Relaxed structures from a DFT study of these cases:
- W on Ga's site with added H near the interface of amorphous Al2O3 on amorphous InGa3Zn2O8
- W on Ga's site near the interface of amorphous Al2O3 on amorphous InGa3Zn2O8

They can include metastable forms and reference structures, such as a clean host or a free molecule. Learned potentials proposed many of the starting structures, and made any amorphous part.

A periodic cell (Al52Ga29In10O158WZn20, charge +2, net moment 1 μB), relaxed in r2SCAN:
270
Lattice="11 0 0 0 11 0 0 0 25.3497" pbc="T T T"
O 7.801 9.362 0.249
Ga 8.34 3.868 0.289
O 0.242 9.94 0.265
Zn 7.215 0.232 0.542
Zn 3.56 0.834 0.512
In 2.456 3.942 0.48
Ga 5.5 5.218 0.929
O 5.74 7.2 0.929
Ga 9.555 9.107 0.919
Ga 3.253 7.383 1.044
O 5.778 3.096 1.228
O 8.926 5.427 1.226
O 3.654 5.54 1.16
In 10.923 6.185 1.203
O 1.413 7.784 1.211
O 3.305 10.142 1.394
O 2.989 2.306 1.676
O 8.895 2.787 1.703
Zn 10.846 2.85 1.744
O 0.384 0.965 1.784
Zn 1.464 9.919 1.874
O 8.97 10.547 2.133
O 6.063 0.195 2.192
O 0.815 4.437 2.278
O 9.834 7.782 2.322
Ga 5.976 1.996 2.634
O 3.921 8.008 2.746
O 5.975 5.406 2.767
Zn 8.337 6.323 2.906
Ga 4.224 10.107 2.936
Ga 5.623 7.232 3.03
Ga 10.271 0.364 3.163
O 7.279 7.922 3.252
Ga 2.805 1.903 3.436
Zn 8.597 3.578 3.385
In 7.385 9.937 3.426
O 0.423 9.837 3.609
O 1.093 6.712 3.776
Ga 10.837 8.037 3.848
O 2.934 0.137 3.914
O 4.614 2.422 3.899
Zn 4.797 4.466 3.895
Ga 1.342 4.811 4.008
O 7.154 2.232 4.08
O 9.976 1.887 4.228
O 5.435 9.914 4.311
O 8.602 5.112 4.436
Zn 2.889 7.173 4.357
O 1.757 2.853 4.558
O 3.15 5.155 4.656
O 8.769 10.665 4.867
O 5.103 7.233 4.999
Zn 1.751 10.154 5.087
Ga 8.367 1.445 5.283
O 10.182 7.908 5.539
Ga 5.562 2.338 5.582
O 5.828 4.19 5.627
O 2.854 8.681 5.583
Ga 4.65 8.913 5.643
O 0.6 4.707 5.746
Zn 10.731 2.959 5.764
O 6.693 0.978 6.34
Zn 4.805 5.89 6.291
In 2.521 3.776 6.432
In 7.702 4.911 6.41
O 8.878 2.726 6.536
Zn 10.791 6.283 6.532
In 9.457 9.559 6.511
O 4.051 2.226 6.717
O 0.636 10.197 6.744
O 7.39 9.093 6.855
O 4.926 10.085 7.089
O 0.987 2.518 7.415
O 9.249 5.691 7.46
O 6.196 6.166 7.615
Zn 1.404 0.656 7.702
O 3.646 5.081 7.685
O 1.247 7.023 7.665
W 6.593 10.472 7.664
O 8.587 0.153 8.022
Ga 0.804 8.714 7.976
O 6.866 3.817 8.277
Ga 4.385 1.685 8.436
In 8.074 2.23 8.495
O 9.99 8.991 8.549
Ga 5.287 4.646 8.731
Zn 2.796 6.572 8.749
O 4.153 8.071 8.682
O 3.113 0.377 8.8
O 6.069 1.042 8.848
Ga 0.307 2.867 9.136
In 6.123 7.487 9.226
Zn 9.141 5.321 9.292
Ga 3.439 9.552 9.354
O 6.509 9.675 9.396
O 0.115 0.95 9.507
O 9.594 3.388 9.546
O 1.571 9.384 9.482
O 4.377 3.112 9.574
Ga 9.562 10.84 9.697
O 1.603 3.983 9.827
O 7.991 6.972 9.989
Ga 9.566 7.943 10.049
O 5.089 5.836 10.127
O 10.491 6.411 10.29
Zn 1.695 0.158 10.398
O 8.317 1.099 10.487
Zn 6.5 0.341 10.72
Ga 3.052 3.287 10.807
O 2.48 6.847 10.789
O 9.698 9.519 11.063
O 3.308 9.764 11.246
In 0.92 5.391 11.319
O 2.385 1.661 11.45
In 9.222 2.629 11.714
Ga 4.254 6.334 11.732
Zn 7.701 6.283 11.862
O 5.339 1.086 12.04
Ga 2.266 8.355 11.963
O 0.042 3.556 12.108
O 8.197 4.467 12.128
O 3.404 4.581 12.084
O 5.952 7.18 12.167
Zn 3.728 0.206 12.53
O 10.293 1.038 12.827
Ga 1.061 1.513 12.822
Ga 9.82 9.108 12.908
O 8.438 7.857 12.975
O 0.653 8.357 12.971
O 3.467 7.482 13.082
Ga 6.187 1.91 13.428
O 0.716 5.667 13.368
O 2.013 10.974 13.42
Ga 6.659 8.319 13.491
O 8.036 2.126 13.604
O 5.986 3.721 13.648
O 6.543 10.118 13.738
Zn 4.089 4.119 13.796
Al 7.844 4.098 13.831
Al 0.199 4.075 13.912
O 1.415 2.759 14.043
Al 0.758 7.115 14.31
O 9.713 10.036 14.481
Ga 9.446 0.95 14.608
O 9.542 4.028 14.586
O 7.501 5.636 14.746
Al 3.764 7.525 14.894
O 4.206 5.713 15.023
O 5.508 1.395 15.115
O 5.78 7.63 15.053
O 3.429 9.341 15.105
Al 2.054 10.474 15.116
O 10.348 7.317 15.307
Al 6.477 10.878 15.306
O 2.108 6.858 15.357
O 3.311 3.447 15.539
Al 5.89 5.8 15.607
Al 8.788 6.52 15.696
Al 1.527 2.521 15.827
O 0.848 4.308 15.819
O 8.061 0.411 15.905
O 10.566 1.923 15.881
Al 2.547 5.157 15.871
O 2.337 0.953 16.017
Al 9.982 9.01 15.997
O 0.738 9.655 16.01
O 8.293 8.23 16.088
Al 4.817 2.724 16.186
Al 9.84 3.585 16.381
O 5.863 4.141 16.463
O 5.785 9.822 16.503
Al 6.631 8.231 16.726
Al 4.121 9.394 16.754
O 9.031 5.212 16.908
O 8.15 2.898 16.959
O 4.107 7.67 17.003
O 6.72 6.394 17.16
Al 7.368 4.451 17.365
Al 8.027 1.238 17.479
O 2.644 5.309 17.617
O 4.38 1.97 17.672
Al 1.222 9.647 17.746
O 2.973 10.225 17.671
O 1.628 2.591 17.75
Al 2.76 1.049 17.915
O 10.255 9.147 18.048
Al 2.932 6.991 18.143
O 10.407 3.501 18.18
O 1.477 7.986 18.228
O 6.599 0.65 18.332
Al 1.276 4.353 18.371
O 0.981 0.236 18.549
O 9.434 0.833 18.469
Al 10.995 1.823 18.508
O 6.914 8.566 18.455
O 0.207 5.756 18.586
Al 9.543 5.095 18.943
Al 7.327 6.865 18.925
Al 10.836 7.463 18.94
O 7.587 4.822 19.082
O 9.077 6.905 19.063
Al 5.204 1.6 19.226
Al 9.52 10.258 19.319
Al 6.453 10.098 19.369
O 3.462 0.975 19.677
O 4.81 9.382 19.67
O 3.534 6.816 19.774
O 6.016 2.967 20.139
O 1.958 4.258 20.087
O 6.048 6.486 20.107
O 0.548 1.918 20.215
O 8.029 10.085 20.219
Al 1.064 0.164 20.44
Al 6.223 4.746 20.542
O 5.791 0.51 20.636
O 2.195 9.754 20.592
O 9.852 4.736 20.664
O 0.259 7.532 20.664
Al 4.977 7.859 20.652
O 10.522 10.323 20.733
Al 3.856 10.512 20.665
Al 3.007 5.52 20.833
Al 1.348 3.042 21.251
Al 6.629 1.879 21.489
O 4.445 4.676 21.457
Al 0.095 5.869 21.513
Al 1.798 8.165 21.537
O 6.292 8.617 21.677
O 1.842 6.251 21.931
O 3.662 8.146 21.917
Al 7.682 9.581 21.886
O 8.314 2.368 21.987
O 7.261 4.9 22.049
O 1.067 0.433 22.226
Al 8.966 4.237 22.16
O 2.75 2.489 22.251
O 0.406 3.938 22.407
O 3.975 10.936 22.483
Al 10.696 10.198 22.558
Al 4.178 3.436 22.703
O 9.17 9.068 22.705
O 9.85 6.052 22.762
O 7.179 0.089 22.872
O 5.681 2.507 22.86
Al 2.533 0.853 22.993
O 0.885 8.861 23.032
Al 8.505 1.361 23.46
Al 6.652 5.747 23.482
Al 9.303 7.489 23.536
Al 4.243 7.891 23.53
Al 5.447 10.746 23.485
O 5.09 6.4 23.662
O 10.016 0.495 23.844
O 9.269 3.824 23.986
Al 0.038 3.984 24.091
O 7.653 7.094 24.063
O 5.409 9.12 24.204
O 4.069 3.473 24.48
O 2.084 0.645 24.64
O 2.892 8.002 24.652
Al 5.775 2.614 24.762
Al 1.076 8.437 24.784
O 5.253 0.829 24.886
O 7.582 1.92 24.878
O 6.66 4.544 24.866
O 0.951 5.196 24.978
O 10.298 7.733 24.986
O 0.458 2.628 25.146
Al 6.626 8.15 25.079
Al 0.383 0.789 25.203

A periodic cell (Al52Ga29In10O158WZn20, charge +1), relaxed in r2SCAN:
270
Lattice="11 0 0 0 11 0 0 0 25.3497" pbc="T T T"
Ga 8.339 3.857 0.24
O 7.845 9.36 0.235
O 0.266 9.9 0.287
In 2.496 3.893 0.442
Zn 7.505 0.299 0.688
Zn 3.595 0.666 0.666
O 5.619 7.194 0.799
Ga 9.569 9.076 0.918
Ga 5.527 5.226 0.958
Ga 3.407 7.333 1.02
O 5.794 3.163 1.228
O 8.935 5.418 1.159
O 3.671 5.464 1.173
In 10.956 6.169 1.209
O 1.49 7.718 1.2
O 2.991 2.276 1.676
O 8.926 2.778 1.659
Zn 10.877 2.869 1.685
O 3.279 10.107 1.74
O 0.354 0.99 1.756
Zn 1.432 9.692 1.892
O 6.242 0.307 2.182
O 8.96 10.524 2.153
O 0.775 4.451 2.299
O 9.84 7.763 2.307
Ga 5.994 2.044 2.626
O 5.989 5.47 2.808
Zn 8.286 6.368 2.755
O 3.906 7.827 2.807
Ga 10.28 0.368 3.121
O 7.248 7.955 3.18
Zn 8.608 3.613 3.313
Ga 5.599 7.246 3.313
Ga 2.792 1.979 3.448
Ga 3.84 9.855 3.457
In 7.261 9.977 3.463
O 0.352 9.809 3.597
O 4.62 2.497 3.878
Zn 4.749 4.524 3.888
O 0.977 6.707 3.856
Ga 10.714 8.029 3.915
Ga 1.258 4.806 4.047
O 7.189 2.34 4.052
O 2.835 0.32 4.151
O 9.979 1.797 4.299
O 8.689 5.192 4.297
Zn 2.801 7.127 4.363
O 5.389 9.801 4.448
O 1.714 2.928 4.552
O 3.102 5.183 4.675
O 8.565 10.642 4.985
O 2.929 8.908 5.109
Zn 1.56 10.323 5.123
O 5.133 7.218 5.174
Ga 8.332 1.486 5.284
Ga 5.54 2.419 5.552
O 5.903 4.244 5.617
O 10.03 7.917 5.59
Zn 10.728 2.896 5.816
O 0.517 4.694 5.797
Ga 4.599 8.846 5.985
In 7.802 5.003 6.205
O 6.687 1.145 6.331
Zn 4.787 5.811 6.384
O 8.783 2.872 6.518
In 2.445 3.837 6.487
Zn 10.732 6.279 6.594
In 9.3 9.558 6.606
O 4.057 2.41 6.694
O 0.484 10.242 6.682
O 4.692 10.42 7.11
O 7.2 9.025 7.254
O 0.957 2.454 7.416
O 9.156 5.758 7.503
O 1.304 7.02 7.501
O 3.619 5.07 7.737
O 6.268 5.97 7.66
W 6.528 10.67 7.654
Zn 1.419 0.563 7.772
O 4.195 8.067 7.843
Ga 0.826 8.698 7.82
O 8.631 0.206 8.039
Ga 4.373 1.95 8.432
In 8.043 2.337 8.508
O 10.075 8.921 8.512
Zn 2.842 6.639 8.728
O 6.077 1.284 8.789
Ga 3.795 9.781 8.765
O 3.112 0.722 8.851
In 6.096 7.684 8.878
O 1.946 9.569 8.908
Ga 5.404 4.79 8.958
Ga 0.363 2.777 9.173
O 7.107 4.046 9.198
Zn 8.748 5.2 9.293
O 5.665 9.835 9.426
O 9.666 3.289 9.541
O 0.192 0.869 9.606
O 4.437 3.298 9.67
O 1.592 3.988 9.823
Ga 9.55 10.919 9.752
O 4.814 6.27 9.989
O 7.761 7.299 9.999
Ga 9.47 7.943 9.963
Zn 1.881 0.088 10.365
O 10.069 6.28 10.38
O 8.251 1.079 10.517
Zn 6.373 0.373 10.618
O 2.103 6.94 10.62
Ga 3.033 3.362 10.845
O 9.745 9.511 11.008
In 0.725 5.419 11.215
O 3.093 9.798 11.197
O 2.414 1.731 11.477
In 9.195 2.63 11.693
Zn 7.849 6.315 11.787
Ga 4.42 6.357 11.81
Ga 2.216 8.326 11.869
O 5.32 1.045 12.066
O 0.025 3.552 12.088
O 8.222 4.476 12.148
O 3.517 4.671 12.068
O 6.072 6.947 12.389
Zn 3.693 0.148 12.498
O 10.294 1.044 12.806
Ga 1.067 1.53 12.792
Ga 9.859 9.139 12.866
O 3.493 7.511 12.976
O 8.509 7.86 12.97
O 0.648 8.368 12.97
O 0.672 5.676 13.307
O 1.992 0.013 13.449
Ga 6.195 1.883 13.423
Ga 6.75 8.263 13.548
O 8.042 2.116 13.61
O 6 3.694 13.662
Zn 4.112 4.118 13.787
Al 7.845 4.104 13.835
O 6.577 10.062 13.767
Al 0.191 4.083 13.877
O 1.404 2.776 14.032
Al 0.736 7.107 14.273
O 9.726 10.039 14.46
Ga 9.455 0.952 14.588
O 9.549 4.029 14.592
O 7.514 5.628 14.782
Al 3.769 7.529 14.825
O 4.221 5.724 14.997
O 5.53 1.377 15.121
O 5.788 7.632 15.088
O 3.427 9.331 15.087
Al 2.051 10.482 15.117
O 2.121 6.851 15.277
O 10.364 7.309 15.326
Al 6.496 10.858 15.314
O 3.328 3.449 15.523
Al 5.895 5.807 15.619
Al 8.806 6.511 15.716
Al 1.53 2.524 15.812
O 0.861 4.317 15.819
Al 2.557 5.163 15.849
O 8.084 0.395 15.912
O 10.577 1.921 15.875
O 2.346 0.96 16.024
Al 9.99 9.013 15.974
O 0.735 9.665 16.022
O 8.3 8.228 16.086
Al 4.831 2.715 16.177
Al 9.853 3.578 16.377
O 5.863 4.144 16.472
O 5.788 9.819 16.52
Al 6.637 8.228 16.742
Al 4.121 9.379 16.738
O 9.05 5.204 16.925
O 8.159 2.892 16.956
O 4.11 7.663 17.01
O 6.736 6.389 17.177
Al 7.378 4.446 17.364
Al 8.046 1.231 17.479
O 2.652 5.318 17.597
O 4.396 1.965 17.668
O 2.976 10.217 17.655
O 1.641 2.591 17.751
Al 1.224 9.645 17.756
Al 2.774 1.044 17.911
Al 2.943 6.99 18.147
O 10.27 9.143 18.075
O 10.421 3.493 18.182
O 1.486 7.981 18.231
O 6.621 0.639 18.337
Al 1.292 4.353 18.357
O 9.453 0.836 18.479
Al 0.017 1.822 18.52
O 6.937 8.558 18.468
O 0.995 0.235 18.565
O 0.221 5.75 18.595
Al 9.558 5.082 18.947
Al 7.34 6.854 18.935
Al 10.846 7.458 18.95
O 7.602 4.803 19.085
O 9.089 6.891 19.074
Al 5.223 1.582 19.22
Al 9.541 10.263 19.336
Al 6.469 10.086 19.381
O 3.482 0.963 19.674
O 4.82 9.371 19.663
O 3.546 6.809 19.776
O 6.046 2.937 20.139
O 1.984 4.251 20.074
O 6.053 6.462 20.098
O 0.568 1.914 20.234
O 8.05 10.093 20.231
Al 1.083 0.166 20.465
Al 6.236 4.722 20.533
O 5.8 0.485 20.632
Al 4.995 7.848 20.645
O 2.204 9.757 20.595
O 9.869 4.719 20.67
O 0.272 7.521 20.674
Al 3.877 10.5 20.677
Al 3.028 5.509 20.83
O 10.538 10.332 20.758
Al 1.391 3.038 21.25
O 4.458 4.63 21.417
Al 6.65 1.842 21.49
Al 0.119 5.848 21.527
Al 1.817 8.162 21.532
O 6.331 8.592 21.642
O 1.873 6.253 21.929
O 3.676 8.18 21.898
Al 7.695 9.578 21.895
O 8.334 2.353 21.978
O 7.271 4.888 22.042
Al 8.964 4.222 22.149
O 1.092 0.421 22.266
O 2.769 2.462 22.265
O 0.471 3.969 22.394
O 4.002 10.934 22.492
Al 10.715 10.185 22.58
Al 4.207 3.411 22.683
O 9.186 9.06 22.717
O 9.858 6.036 22.768
O 7.192 0.1 22.867
O 5.701 2.473 22.859
Al 2.565 0.83 23.043
O 0.908 8.843 23.039
Al 8.525 1.362 23.463
Al 6.651 5.759 23.463
O 5.079 6.391 23.514
Al 9.312 7.476 23.546
Al 4.278 7.908 23.502
Al 5.462 10.793 23.53
O 10.028 0.479 23.876
O 9.309 3.771 23.957
Al 0.076 3.969 24.072
O 7.652 7.103 24.065
O 5.441 9.14 24.173
O 4.094 3.485 24.449
O 2.146 0.559 24.7
O 2.949 8.02 24.658
Al 5.752 2.599 24.777
O 6.675 4.564 24.844
Al 1.121 8.394 24.78
O 5.187 0.857 24.914
O 7.587 1.92 24.878
O 0.972 5.17 24.983
O 10.333 7.704 24.985
O 0.537 2.602 25.099
Al 6.633 8.18 25.081
Al 0.435 0.755 25.225

A periodic cell (Al52Ga29In10O158WZn20, charge +2, net moment 1 μB), relaxed in r2SCAN:
270
Lattice="11 0 0 0 11 0 0 0 25.3497" pbc="T T T"
Ga 8.333 3.836 0.239
O 7.824 9.351 0.251
O 0.257 9.893 0.293
In 2.496 3.885 0.432
Zn 7.421 0.276 0.653
Zn 3.596 0.66 0.659
O 5.631 7.193 0.842
Ga 9.556 9.075 0.92
Ga 5.529 5.227 0.958
Ga 3.381 7.316 1.032
O 5.792 3.161 1.23
O 8.912 5.398 1.186
O 3.669 5.452 1.188
In 10.931 6.158 1.207
O 1.472 7.704 1.214
O 2.986 2.272 1.676
O 8.924 2.766 1.67
Zn 10.874 2.867 1.677
O 0.358 0.989 1.754
O 3.269 10.118 1.758
Zn 1.429 9.675 1.888
O 6.221 0.302 2.2
O 8.946 10.507 2.172
O 0.749 4.452 2.32
O 9.822 7.753 2.313
Ga 5.985 2.044 2.626
O 5.974 5.462 2.824
Zn 8.273 6.376 2.767
O 3.88 7.825 2.819
Ga 10.28 0.358 3.098
O 7.234 7.939 3.244
Zn 8.579 3.652 3.281
Ga 5.577 7.243 3.305
Ga 2.768 1.969 3.442
Ga 3.826 9.862 3.472
In 7.246 9.965 3.459
O 0.342 9.796 3.59
O 4.6 2.504 3.873
Zn 4.702 4.525 3.858
O 0.952 6.696 3.905
Ga 10.694 8.026 3.919
O 7.18 2.356 4.051
Ga 1.231 4.797 4.065
O 2.828 0.325 4.178
O 9.989 1.747 4.318
O 8.683 5.191 4.317
Zn 2.779 7.124 4.374
O 5.372 9.792 4.467
O 1.701 2.914 4.566
O 3.081 5.169 4.696
O 8.504 10.63 5.021
O 2.887 8.909 5.131
Zn 1.523 10.333 5.114
O 5.073 7.217 5.184
Ga 8.326 1.479 5.251
Ga 5.515 2.437 5.531
O 5.898 4.248 5.623
O 10.006 7.915 5.598
Zn 10.748 2.846 5.809
O 0.504 4.662 5.828
Ga 4.551 8.836 5.992
In 7.792 4.995 6.214
O 6.636 1.127 6.286
Zn 4.778 5.788 6.373
O 8.778 2.81 6.534
In 2.44 3.833 6.498
Zn 10.725 6.275 6.581
In 9.257 9.544 6.62
O 4.065 2.421 6.72
O 0.424 10.257 6.656
O 4.667 10.418 7.098
O 7.127 9.049 7.244
O 0.984 2.411 7.435
O 9.158 5.734 7.502
O 1.308 7.028 7.474
W 6.476 10.716 7.606
O 3.615 5.078 7.749
O 6.253 5.998 7.654
Zn 1.44 0.52 7.789
Ga 0.815 8.704 7.768
O 4.173 8.116 7.933
O 8.58 0.164 8.101
Ga 4.398 1.975 8.456
In 8.077 2.327 8.53
O 10.074 8.889 8.491
Zn 2.829 6.648 8.724
O 6.111 1.29 8.784
O 1.924 9.666 8.802
Ga 3.803 9.805 8.848
O 3.191 0.717 8.907
In 6.101 7.7 8.884
Ga 5.405 4.813 8.953
O 7.109 4.047 9.135
Ga 0.379 2.774 9.181
Zn 8.748 5.197 9.294
O 5.732 9.882 9.428
O 9.681 3.288 9.547
O 0.192 0.876 9.629
O 4.462 3.315 9.688
O 1.607 3.99 9.818
Ga 9.555 10.929 9.79
O 4.831 6.276 10.006
O 7.768 7.326 9.992
Ga 9.486 7.94 9.957
Zn 1.879 0.116 10.372
O 10.05 6.27 10.392
O 8.25 1.087 10.543
O 2.051 6.966 10.575
Zn 6.384 0.388 10.662
Ga 3.044 3.375 10.854
O 9.774 9.508 11
O 3.126 9.779 11.099
In 0.722 5.42 11.213
O 2.421 1.739 11.469
In 9.212 2.635 11.718
Ga 4.476 6.347 11.833
Zn 7.893 6.33 11.792
Ga 2.234 8.317 11.844
O 5.309 1.062 12.073
O 0.045 3.552 12.086
O 8.228 4.478 12.132
O 3.527 4.684 12.07
O 6.115 6.952 12.394
Zn 3.704 0.131 12.479
O 10.308 1.035 12.796
Ga 1.078 1.53 12.792
O 3.519 7.525 12.946
Ga 9.887 9.15 12.869
O 8.536 7.876 12.958
O 0.675 8.377 12.954
O 0.673 5.685 13.295
Ga 6.2 1.892 13.432
O 2.009 10.988 13.409
O 8.051 2.117 13.602
O 6.011 3.705 13.642
Ga 6.781 8.273 13.559
Zn 4.12 4.114 13.791
Al 7.853 4.117 13.827
O 6.59 10.075 13.755
Al 0.211 4.091 13.889
O 1.427 2.775 14.022
Al 0.745 7.115 14.265
O 9.741 10.045 14.46
Ga 9.462 0.953 14.592
O 9.556 4.029 14.579
O 7.527 5.641 14.768
Al 3.785 7.536 14.816
O 4.236 5.731 14.979
O 5.539 1.384 15.121
O 5.799 7.641 15.081
O 3.445 9.337 15.069
Al 2.065 10.48 15.1
O 2.136 6.857 15.255
O 10.374 7.315 15.318
Al 6.505 10.863 15.311
O 3.339 3.456 15.521
Al 5.907 5.815 15.612
Al 8.816 6.516 15.716
Al 1.543 2.528 15.807
O 0.875 4.326 15.789
Al 2.568 5.172 15.841
O 8.091 0.399 15.908
O 10.586 1.927 15.86
O 2.355 0.961 16.001
Al 10.002 9.017 15.98
O 0.752 9.663 16.007
O 8.307 8.235 16.072
Al 4.839 2.721 16.18
Al 9.85 3.576 16.372
O 5.874 4.15 16.459
O 5.797 9.822 16.513
Al 6.648 8.234 16.741
Al 4.131 9.382 16.728
O 9.056 5.203 16.916
O 8.163 2.892 16.952
O 4.112 7.665 16.996
O 6.746 6.395 17.169
Al 7.384 4.449 17.362
Al 8.05 1.232 17.48
O 2.655 5.323 17.589
O 2.986 10.222 17.643
O 4.4 1.969 17.667
O 1.648 2.594 17.738
Al 1.235 9.648 17.745
Al 2.78 1.045 17.905
Al 2.951 6.994 18.144
O 10.274 9.147 18.056
O 10.429 3.493 18.172
O 1.492 7.984 18.224
O 6.624 0.642 18.335
Al 1.303 4.353 18.36
O 9.458 0.835 18.474
Al 0.022 1.821 18.517
O 6.945 8.563 18.465
O 1.005 0.236 18.556
O 0.229 5.748 18.592
Al 9.565 5.083 18.943
Al 7.347 6.857 18.933
Al 10.854 7.458 18.943
O 7.607 4.808 19.081
O 9.098 6.894 19.063
Al 5.226 1.586 19.22
Al 9.543 10.259 19.329
Al 6.473 10.09 19.379
O 3.488 0.963 19.669
O 4.827 9.371 19.667
O 3.551 6.809 19.774
O 6.045 2.944 20.139
O 1.993 4.248 20.073
O 6.06 6.467 20.099
O 0.574 1.912 20.228
O 8.052 10.09 20.231
Al 1.087 0.162 20.46
Al 6.239 4.728 20.533
O 5.805 0.49 20.633
Al 4.998 7.849 20.65
O 2.212 9.756 20.597
O 9.87 4.721 20.667
O 0.275 7.523 20.669
O 10.543 10.324 20.748
Al 3.883 10.505 20.674
Al 3.031 5.511 20.83
Al 1.391 3.037 21.248
O 4.463 4.64 21.43
Al 6.652 1.85 21.488
Al 0.118 5.852 21.523
Al 1.819 8.16 21.531
O 6.327 8.591 21.66
O 1.87 6.25 21.928
O 3.676 8.166 21.905
Al 7.696 9.575 21.896
O 8.334 2.352 21.983
O 7.272 4.889 22.045
Al 8.968 4.224 22.15
O 1.09 0.416 22.263
O 2.769 2.458 22.264
O 0.467 3.963 22.394
O 4.004 10.932 22.493
Al 10.716 10.179 22.573
Al 4.206 3.407 22.68
O 9.187 9.057 22.718
O 9.859 6.034 22.768
O 7.195 0.09 22.879
O 5.699 2.469 22.861
Al 2.562 0.825 23.039
O 0.905 8.837 23.041
Al 8.526 1.354 23.464
Al 6.649 5.754 23.467
Al 9.307 7.472 23.543
Al 4.266 7.904 23.513
Al 5.463 10.781 23.526
O 5.081 6.394 23.566
O 10.031 0.475 23.877
O 9.309 3.776 23.965
Al 0.075 3.966 24.07
O 7.651 7.096 24.073
O 5.427 9.135 24.189
O 4.092 3.474 24.45
O 2.147 0.552 24.698
O 2.937 8.011 24.674
Al 5.754 2.599 24.773
O 6.671 4.555 24.848
Al 1.108 8.385 24.782
O 5.21 0.843 24.926
O 7.588 1.922 24.88
O 0.967 5.165 24.994
O 10.32 7.697 24.992
O 0.54 2.599 25.1
Al 6.619 8.164 25.083
Al 0.433 0.749 25.217
